Relaxed structures from a DFT study of gaseous HfOBr; name: bromooxohafnium

They can include metastable forms and fragments. An ion may have rearranged or come apart. Learned potentials proposed many of the starting structures.

The neutral form of HfOBr (1 Br, 1 Hf and 1 O atoms, doublet), relaxed in ωB97X-D3(BJ):
3
pbc="F F F"
Hf -0.004 -0.447 0.667
O 1.637 0.015 0.343
Br -1.634 0.432 -1.01

The cation of HfOBr (1 Br, 1 Hf and 1 O atoms, charge +1, singlet), relaxed in ωB97X-D3(BJ):
3
pbc="F F F"
Hf -0.007 -0.451 0.695
O 1.556 0.07 0.272
Br -1.549 0.381 -0.966

The anion of HfOBr (1 Br, 1 Hf and 1 O atoms, charge -1, singlet), relaxed in ωB97X-D3(BJ):
3
pbc="F F F"
Hf 0.006 -0.401 0.675
O 1.712 -0.032 0.413
Br -1.717 0.433 -1.088
